Relaxed structures: Ta(110) on SrF2(111) (fluorite structure)

The metal film is strained to fit the substrate, and the learned potential PET-MAD placed it. DFT then relaxed the substrate's upper half and the film's two nearest planes, with the rest of the film rigid.

The substrate's slab alone (48 F and 24 Sr atoms), relaxed in r2SCAN+rVV10:
72
Lattice="8.1506 7.0586 0 -8.1506 7.0586 0 0 0 28.9478" pbc="T T F"
F 0.007 2.352 5.5
F -6.106 5.881 5.5
F -2.031 5.881 5.5
F 2.044 5.881 5.5
F 6.12 5.881 5.5
F -4.069 9.411 5.5
F 0.007 9.411 5.5
F 4.082 9.411 5.5
Sr -4.071 4.706 6.324
Sr 0.004 4.706 6.324
Sr 4.08 4.706 6.324
Sr -6.109 8.235 6.324
Sr -2.033 8.235 6.324
Sr 2.042 8.235 6.324
Sr 6.117 8.235 6.324
Sr 0.004 11.764 6.324
F -2.032 3.53 7.173
F 2.043 3.53 7.173
F -8.145 7.059 7.173
F -4.07 7.059 7.173
F 0.005 7.059 7.173
F 4.081 7.059 7.173
F -2.032 10.589 7.173
F 2.043 10.589 7.173
F -4.074 4.705 8.812
F 0.002 4.705 8.812
F 4.077 4.705 8.812
F -6.111 8.234 8.812
F -2.036 8.234 8.812
F 2.039 8.234 8.812
F 6.114 8.234 8.812
F 0.002 11.764 8.812
Sr 0 0 9.663
Sr -2.038 3.529 9.663
Sr 2.038 3.529 9.663
Sr -4.075 7.059 9.663
Sr 0 7.059 9.663
Sr 4.075 7.059 9.663
Sr -2.038 10.588 9.663
Sr 2.038 10.588 9.663
F 0.001 2.353 10.514
F -6.112 5.882 10.514
F -2.036 5.882 10.514
F 2.039 5.882 10.514
F 6.114 5.882 10.514
F -4.074 9.412 10.514
F 0.001 9.412 10.514
F 4.077 9.411 10.514
F -2.036 3.525 12.153
F 2.039 3.526 12.153
F -4.074 7.055 12.153
F 0.001 7.055 12.153
F 4.077 7.055 12.153
F -2.036 10.584 12.153
F 2.039 10.584 12.153
F 0.001 14.113 12.153
Sr -0.001 2.35 13.002
Sr -6.114 5.88 13.002
Sr -2.038 5.88 13.002
Sr 2.037 5.88 13.002
Sr 6.112 5.88 13.002
Sr -4.076 9.409 13.002
Sr -0.001 9.409 13.002
Sr 4.075 9.409 13.002
F -4.075 4.703 13.824
F 0 4.703 13.824
F 4.075 4.703 13.824
F -6.113 8.232 13.824
F -2.038 8.232 13.824
F 2.038 8.232 13.824
F 6.113 8.232 13.824
F 0 11.762 13.824

The strained film alone (60 Ta atoms), relaxed in r2SCAN+rVV10:
60
Lattice="8.1506 7.0586 0 -8.1506 7.0586 0 0 0 28.9478" pbc="T T F"
Ta -0.999 2.75 16.207
Ta 2.261 2.75 16.207
Ta -5.89 5.103 16.207
Ta -2.629 5.103 16.207
Ta 0.631 5.103 16.207
Ta 3.891 5.103 16.207
Ta -7.52 7.456 16.207
Ta -4.26 7.456 16.207
Ta -0.999 7.456 16.207
Ta 2.261 7.456 16.207
Ta 5.521 7.456 16.207
Ta -2.629 9.809 16.207
Ta 0.631 9.809 16.207
Ta 3.891 9.809 16.207
Ta -1 12.162 16.207
Ta -2.632 2.748 18.437
Ta 0.628 2.748 18.437
Ta -4.262 5.101 18.437
Ta -1.002 5.101 18.437
Ta 2.258 5.101 18.437
Ta 5.518 5.101 18.437
Ta -5.892 7.454 18.437
Ta -2.632 7.454 18.437
Ta 0.628 7.454 18.437
Ta 3.888 7.454 18.437
Ta 7.148 7.454 18.437
Ta -4.262 9.807 18.437
Ta -1.002 9.807 18.437
Ta 2.258 9.807 18.437
Ta 0.628 12.16 18.437
Ta -1.002 2.746 20.743
Ta 2.258 2.746 20.743
Ta -2.632 5.099 20.743
Ta 0.628 5.099 20.743
Ta 3.888 5.099 20.743
Ta -7.523 7.452 20.743
Ta -4.263 7.452 20.743
Ta -1.002 7.452 20.743
Ta 2.258 7.452 20.743
Ta 5.518 7.452 20.743
Ta -2.632 9.805 20.743
Ta 0.628 9.805 20.743
Ta 3.888 9.805 20.743
Ta -1.002 12.158 20.743
Ta 2.258 12.158 20.743
Ta -2.632 2.746 23.073
Ta 0.628 2.746 23.073
Ta -4.263 5.099 23.073
Ta -1.002 5.099 23.073
Ta 2.258 5.099 23.073
Ta 5.518 5.099 23.073
Ta -5.893 7.452 23.073
Ta -2.632 7.452 23.073
Ta 0.628 7.452 23.073
Ta 3.888 7.452 23.073
Ta 7.148 7.452 23.073
Ta -4.263 9.805 23.073
Ta -1.002 9.805 23.073
Ta 2.258 9.805 23.073
Ta 0.628 12.158 23.073
